Relaxed structures: amorphous SiO2/HfO2 with an oxide layer of 75% Ge and 25% Ag

Each slab has the added oxide between SiO2 below and HfO2 above. Learned potentials melted, quenched and relaxed it. DFT then relaxed only its middle, for up to 12 steps.

A slab (Ag2Ge6Hf24O109Si24), relaxed in r2SCAN:
165
Lattice="10.5 0 0 0 10.5 0 0 0 29" pbc="T T F"
O 4.651 5.591 5.23
O 7.371 4.934 5.258
O 6.246 7.569 5.444
O 1.428 1.684 5.505
O 9.384 2.866 5.5
O 2.756 3.813 5.466
Si 6.162 5.963 5.747
O 9.777 0.232 5.769
O 4.251 1.66 5.932
Si 3.29 5.213 6.048
Si 10.389 1.69 6.073
O 6.855 2.518 6.109
Si 8.045 3.649 6.086
O 2.093 6.323 6.061
O 6.211 10.37 6.07
Si 2.782 2.344 6.154
O 8.3 8.687 6.218
O 0.492 8.458 6.408
Si 6.706 8.83 6.39
Si 5.757 1.38 6.545
Si 9.676 9.382 6.653
Si 1.117 7.121 7.099
O 6.214 5.723 7.352
O 8.59 4.231 7.526
O 3.717 4.89 7.579
O 10.267 6.33 7.585
O 10.495 1.789 7.705
O 2.528 2.356 7.772
O 6.161 8.542 7.887
O 5.701 1.542 8.158
O 9.468 9.701 8.224
O 0.676 4.146 8.39
Si 9.78 4.975 8.351
Si 5.046 5.304 8.384
O 2.06 7.514 8.37
Si 1.121 2.605 8.546
O 5.548 3.991 9.235
O 5.012 6.672 9.229
Si 5.47 2.388 9.509
Si 6.124 7.982 9.484
O 9.091 5.372 9.748
O 7.815 8.389 9.747
Si 9.126 9.308 9.721
Si 1.449 7.73 9.92
O 1.425 1.935 10.004
O 0.132 8.683 10.144
O 5.111 9.201 10.064
O 4.056 2.219 10.286
O 9.009 2.857 10.447
O 6.611 1.817 10.528
O 8.826 0.181 10.603
O 0.952 6.331 10.63
O 2.724 8.089 10.887
Si 2.724 1.599 10.964
Si 8.131 1.58 11.031
Si 8.777 4.376 10.961
O 6.313 7.181 11.098
Si 3.945 9.152 11.152
O 3.127 0.041 11.254
O 7.292 4.583 11.517
O 9.89 4.749 12.119
O 4.186 5.242 12.126
Si 0.275 6.122 12.08
O 2.3 2.224 12.394
Ge 5.974 5.084 12.508
Si 6.202 7.852 12.535
O 8.207 1.847 12.638
O 9.835 7.327 12.604
O 4.711 8.628 12.568
Ag 0.158 2.027 12.835
O 7.524 8.687 12.976
O 1.525 5.931 13.137
Ge 3.216 6.146 13.228
Ag 4.093 2.681 13.355
O 6.202 6.493 13.486
O 5.967 3.683 13.588
Si 8.963 8.253 13.611
O 9.772 9.657 13.857
Hf 7.6 2.719 14.412
O 3.594 6.602 14.798
O 9.393 1.758 15.041
O 8.823 7.542 15.063
Ge 9.688 0.094 15.318
O 6.48 1.488 15.416
O 6.128 8.105 15.403
O 7.738 4.107 15.832
O 8.169 10.034 16.244
O 0.654 10.202 16.161
Hf 4.475 7.74 16.263
O 3.213 9.27 16.311
Hf 7.692 7.922 16.617
Ge 7.194 0.927 16.893
Si 1.987 9.966 17.055
O 8.242 2.137 17.62
O 4.52 6.199 17.595
Hf 7.564 4.195 17.759
O 7.272 6.286 17.803
O 5.807 8.47 17.831
O 2.34 0.812 17.854
O 5.875 0.732 18.063
O 1.908 3.462 18.108
O 9.287 8.022 18.1
O 5.563 3.742 18.193
O 9.478 4.97 18.197
O 1.493 8.9 18.244
Hf 3.642 4.54 18.436
O 1.893 5.892 18.377
O 9.204 0.018 18.518
Ge 0.572 4.482 18.797
Ge 10.364 9.325 18.991
Hf 5.741 6.711 19.377
Hf 2.058 1.749 19.547
Hf 5.65 9.611 19.492
O 0.169 2.838 19.619
Hf 8.954 6.707 19.617
Hf 8.973 1.639 19.652
Hf 5.635 2.147 19.716
Hf 2.199 7.329 19.743
O 4.069 8.166 19.721
O 3.735 2.941 19.79
O 7.469 2.995 19.768
O 7.07 8.143 19.955
O 0.54 0.293 20.115
O 4.13 0.419 20.102
O 3.911 5.63 20.096
O 7.318 5.555 20.138
O 7.142 0.444 20.196
O 0.273 5.56 20.205
O 0.214 8.057 20.18
O 2.101 1.553 21.78
O 5.595 1.552 21.774
O 9.104 1.555 21.772
O 2.101 6.802 21.776
O 5.598 6.803 21.776
O 9.102 6.806 21.774
O 2.099 4.28 21.97
O 5.596 4.281 21.965
O 9.098 4.283 21.967
O 2.102 9.528 21.968
O 5.597 9.531 21.972
O 9.101 9.535 21.968
Hf 3.849 0.149 22.265
Hf 7.349 0.148 22.259
Hf 0.352 0.151 22.261
Hf 0.348 5.399 22.259
Hf 3.848 5.4 22.261
Hf 7.348 5.4 22.259
Hf 2.099 2.815 23.361
Hf 5.597 2.814 23.355
Hf 9.098 2.813 23.354
Hf 2.099 8.064 23.359
Hf 5.599 8.063 23.36
Hf 9.1 8.066 23.356
O 0.349 1.525 23.731
O 3.85 1.526 23.734
O 7.35 1.525 23.725
O 0.349 6.777 23.728
O 3.848 6.775 23.731
O 7.35 6.775 23.728
O 0.346 3.966 23.785
O 3.849 3.967 23.787
O 7.346 3.964 23.781
O 0.349 9.218 23.786
O 3.848 9.216 23.792
O 7.349 9.216 23.785

A slab (Ag2Ge6Hf24O109Si24), relaxed in r2SCAN:
165
Lattice="10.5 0 0 0 10.5 0 0 0 29" pbc="T T F"
O 0.847 8.879 5.094
O 0.932 1.259 5.31
O 0.265 6.257 5.421
O 2.784 7.264 5.436
Si 1.23 7.497 5.864
Si 0.783 10.255 5.945
O 1.045 3.868 6.015
O 5.348 8.243 6.046
O 8.918 4.305 6.083
O 4.71 5.647 6.174
Si 10.377 4.962 6.328
Si 4.135 7.156 6.293
Si 1.398 2.364 6.439
O 9.794 10.191 6.541
O 8.168 1.87 6.665
O 2.973 2.084 6.74
O 4.761 0.127 6.83
O 6.418 3.913 6.861
Si 7.937 3.423 7.038
O 7.31 9.97 7.046
O 2.071 10.156 6.963
Si 5.804 9.42 7.114
Si 8.584 0.428 7.288
Si 3.33 0.616 7.37
Si 5.347 4.935 7.49
O 1.03 7.616 7.494
O 0.608 2.029 7.82
O 10.328 5.417 7.89
O 3.703 7.353 7.852
O 4.253 4.157 8.399
O 5.888 6.121 8.512
O 8.192 3.64 8.611
O 5.713 8.797 8.618
Si 0.256 6.779 8.659
O 9.165 0.664 8.81
Si 4.938 7.411 8.908
O 3.46 0.611 8.977
Si 10.46 1.57 9.228
O 9.387 7.474 9.21
Si 3.802 3.846 9.93
O 1.168 6.413 9.919
O 2.544 2.831 9.968
O 1.044 0.703 10.078
O 10.14 2.896 10.102
Si 8.768 3.756 10.098
Si 2.577 1.213 10.183
O 4.59 7.441 10.495
O 8.863 5.294 10.611
O 3.4 5.2 10.679
Si 8.87 6.971 10.685
O 4.945 3.115 10.841
O 7.756 2.892 11.008
O 7.472 7.496 11.22
O 3.398 0.808 11.523
Si 3.736 6.523 11.528
Si 0.998 6.653 11.524
O 10.087 7.419 11.704
Ag 6.794 9.487 11.707
O 2.401 7.359 11.937
Ge 4.59 1.95 12.117
O 6.197 1.167 12.288
Si 7.488 2.214 12.425
O 0.924 5.306 12.383
Ag 7.01 5.715 12.53
O 4.465 6.019 12.884
O 8.707 1.332 13.019
O 7.032 3.481 13.344
O 9.73 3.619 13.335
O 0.987 1.643 13.364
O 3.946 2.591 13.572
Si 9.988 2.056 13.771
Si 0.27 4.797 13.772
Si 4.673 6.111 14.523
O 10.018 5.917 14.636
O 5.253 7.655 14.618
Hf 2.323 2.374 14.697
O 1.416 4.099 14.656
O 5.822 5.02 14.868
Si 6.728 3.683 14.958
O 10.486 8.768 15.058
O 6.113 2.225 15.29
O 9.922 1.914 15.382
O 2.165 0.48 15.559
O 3.48 5.886 15.552
O 2.852 8.415 15.675
Ge 1.388 9.404 15.747
O 5.018 10.349 15.708
Ge 4.601 8.69 15.849
O 7.99 3.96 15.887
O 7.689 7.441 16.042
Hf 9.661 7.182 16.111
Ge 6.15 0.973 16.483
O 7.645 0.093 16.701
O 2.583 2.689 16.76
Hf 9.501 3.157 16.909
Hf 2.862 6.674 17.332
O 0.944 7.164 17.26
O 4.721 7.799 17.379
O 1.196 9.697 17.484
O 0.321 4.449 17.577
Hf 2.274 0.865 17.681
O 8.971 6.005 17.723
Hf 7.074 6.712 17.743
O 5.723 5.226 17.79
O 5.68 1.76 17.916
O 0.414 1.778 18.009
O 9.36 8.636 18.005
Ge 7.991 9.704 18.206
Hf 1.857 3.657 18.549
O 3.817 10.347 18.487
O 3.007 5.182 18.574
O 6.718 8.565 18.633
O 8.744 3.108 18.755
O 2.699 7.973 19.081
Hf 0.671 8.424 19.109
O 2.836 2.064 19.317
O 8.244 0.42 19.382
Ge 5.784 5.042 19.536
Hf 9.479 5.075 19.517
Hf 4.614 8.621 19.494
Hf 4.731 1.487 19.619
O 7.526 5.551 19.63
Hf 9.813 1.525 19.71
O 0.167 6.679 20.022
O 0.471 10.29 20.041
O 5.531 3.407 20.104
O 0.406 3.463 20.12
O 5.297 6.706 20.054
O 5.543 10.275 20.234
O 4.313 1.556 21.79
O 9.56 1.554 21.786
O 4.308 5.048 21.792
O 9.557 5.048 21.793
O 4.311 8.546 21.793
O 9.56 8.544 21.791
O 6.837 1.549 21.982
O 1.586 1.55 21.986
O 1.583 5.049 21.995
O 6.835 5.048 21.989
O 1.586 8.547 21.989
O 6.836 8.548 21.986
Hf 0.47 3.299 22.279
Hf 5.72 3.298 22.274
Hf 0.471 6.798 22.282
Hf 5.721 6.796 22.276
Hf 0.474 10.299 22.273
Hf 5.724 10.299 22.275
Hf 3.058 1.549 23.374
Hf 8.308 1.549 23.37
Hf 3.057 5.047 23.378
Hf 8.306 5.047 23.377
Hf 3.057 8.547 23.377
Hf 8.306 8.547 23.374
O 4.349 3.298 23.748
O 4.348 6.798 23.747
O 4.351 10.301 23.745
O 9.6 10.301 23.74
O 1.908 3.297 23.805
O 7.158 3.297 23.799
O 9.599 3.297 23.75
O 1.908 6.8 23.809
O 7.158 6.799 23.802
O 9.598 6.798 23.752
O 1.911 10.299 23.8
O 7.16 10.3 23.799
